Relaxed structures: C2/m Ni3Sn4(001) on P4/nmm ThOS(001)

2 cells of Ni3Sn4(001) on 3 of ThOS(001), with [010] along [100]; the film is strained by −1.8% and −1.9% in the plane and +1.9% along its normal. The learned potential PET-MAD placed the film on the substrate, for up to three pairs of terminations. DFT then relaxed up to 6 Å on each side of the interface, with the rest of the substrate held and the rest of the film rigid, and the same atoms of each slab alone.

The interface (18 Ni, 24 O, 24 S, 24 Sn and 24 Th atoms), relaxed in r2SCAN+rVV10:
114
Lattice="3.9669 0 0 0 11.9007 0 0 0 56" pbc="T T F"
S 1.977 0.004 7.552
S 1.977 3.97 7.552
S 1.977 7.937 7.552
Th 3.966 1.981 8.681
Th 3.966 5.948 8.681
Th 3.966 9.915 8.681
O 0.002 0 10.011
O 1.986 1.984 10.012
O 0.002 3.967 10.011
O 1.986 5.951 10.012
O 0.002 7.934 10.011
O 1.986 9.918 10.012
Th 1.984 0.002 11.352
Th 1.984 3.968 11.352
Th 1.984 7.935 11.352
S 0 1.983 12.439
S 0 5.95 12.439
S 0 9.917 12.439
S 1.983 0 14.315
S 1.983 3.967 14.315
S 1.983 7.934 14.315
Th 0 1.983 15.402
Th 0 5.95 15.402
Th 0 9.917 15.402
O 0 0 16.753
O 1.983 1.983 16.753
O 0 3.967 16.753
O 1.983 5.95 16.753
O 0 7.934 16.753
O 1.983 9.917 16.753
Th 1.983 0 18.105
Th 1.983 3.967 18.105
Th 1.983 7.934 18.105
S 0 1.983 19.192
S 0 5.95 19.192
S 0 9.917 19.192
S 1.983 0 21.068
S 1.983 3.967 21.068
S 1.983 7.934 21.068
Th 0 1.983 22.155
Th 0 5.95 22.155
Th 0 9.917 22.155
O 0 0 23.506
O 1.983 1.983 23.506
O 0 3.967 23.506
O 1.983 5.95 23.506
O 0 7.934 23.506
O 1.983 9.917 23.506
Th 1.983 0 24.858
Th 1.983 3.967 24.858
Th 1.983 7.934 24.858
S 0 1.983 25.945
S 0 5.95 25.945
S 0 9.917 25.945
S 1.983 0 27.821
S 1.983 3.967 27.821
S 1.983 7.934 27.821
Th 0 1.979 28.893
Th 0 5.958 28.865
Th 0 9.918 28.895
O 0.001 3.975 30.238
O 1.984 5.94 30.244
O 0.001 7.915 30.226
O 1.984 9.94 30.234
O 0.001 0.016 30.289
O 1.984 1.981 30.276
Th 1.984 4.001 31.555
Th 1.984 7.935 31.576
Th 1.984 11.871 31.607
S 0.001 2.079 32.699
S 0.001 5.918 32.74
S 0.001 9.872 32.658
Ni 0.004 5.968 34.991
Sn 1.987 7.716 35.004
Sn 0.004 1.496 35.224
Ni 1.987 11.866 35.292
Sn 0.004 10.293 35.542
Sn 1.988 4.37 35.627
Ni 0.004 8.042 36.634
Ni 1.988 2.092 36.681
Sn 0.004 5.714 37.576
Sn 1.988 11.633 37.745
Sn 1.988 8.426 38.22
Sn 0.004 2.552 38.256
Ni 1.988 4.216 38.357
Ni 0.004 10.084 38.429
Ni 0.004 4.535 40.065
Ni 1.987 10.486 40.065
Sn 0.004 0.303 40.179
Sn 1.988 6.253 40.179
Sn 1.988 3.037 40.825
Sn 0.004 8.987 40.825
Ni 1.988 0.753 41.784
Ni 0.004 6.704 41.784
Sn 0.004 4.424 42.741
Sn 1.987 10.374 42.741
Sn 0.005 1.211 43.384
Sn 1.988 7.161 43.384
Ni 1.987 2.926 43.5
Ni 0.003 8.876 43.5
Ni 0.003 3.282 45.16
Ni 1.987 9.232 45.16
Sn 1.986 4.958 45.324
Sn 0.003 10.909 45.324
Sn 1.986 1.75 45.868
Sn 0.002 7.701 45.868
Ni 0.002 5.367 46.881
Ni 1.985 11.318 46.881
Sn 0.001 3.112 47.97
Sn 1.984 9.063 47.97
Ni 1.984 1.531 48.336
Ni 0 7.481 48.336
Sn 1.985 5.869 48.471
Sn 0.002 11.819 48.471

The strained slab of C2/m Ni3Sn4(001) alone (18 Ni and 24 Sn atoms), relaxed in r2SCAN+rVV10:
42
Lattice="3.9669 0 0 0 11.9007 0 0 0 26.88" pbc="T T F"
Sn 0.006 1.664 6.745
Sn 1.989 7.614 6.744
Ni 1.99 0.028 6.889
Ni 0.005 5.978 6.889
Sn 1.989 4.38 7.274
Sn 0.006 10.331 7.274
Ni 1.989 2.103 8.345
Ni 0.005 8.053 8.344
Sn 0.006 5.732 9.348
Sn 1.989 11.683 9.348
Sn 0.006 2.525 9.885
Sn 1.989 8.475 9.885
Ni 1.989 4.199 10.033
Ni 0.006 10.149 10.032
Ni 0.006 4.559 11.719
Ni 1.989 10.509 11.719
Sn 0.006 0.326 11.833
Sn 1.99 6.276 11.833
Sn 1.989 3.06 12.479
Sn 0.006 9.01 12.479
Ni 1.99 0.777 13.438
Ni 0.006 6.727 13.438
Sn 0.006 4.447 14.395
Sn 1.989 10.397 14.395
Sn 0.006 1.234 15.038
Sn 1.99 7.184 15.038
Ni 1.989 2.949 15.154
Ni 0.005 8.9 15.154
Ni 0.005 3.305 16.814
Ni 1.989 9.255 16.814
Sn 1.988 4.982 16.978
Sn 0.005 10.932 16.978
Sn 1.988 1.774 17.523
Sn 0.004 7.724 17.523
Ni 0.004 5.391 18.535
Ni 1.987 11.341 18.535
Sn 0.003 3.135 19.624
Sn 1.986 9.086 19.624
Ni 1.985 1.554 19.99
Ni 0.002 7.505 19.99
Sn 1.987 5.893 20.126
Sn 0.003 11.843 20.126
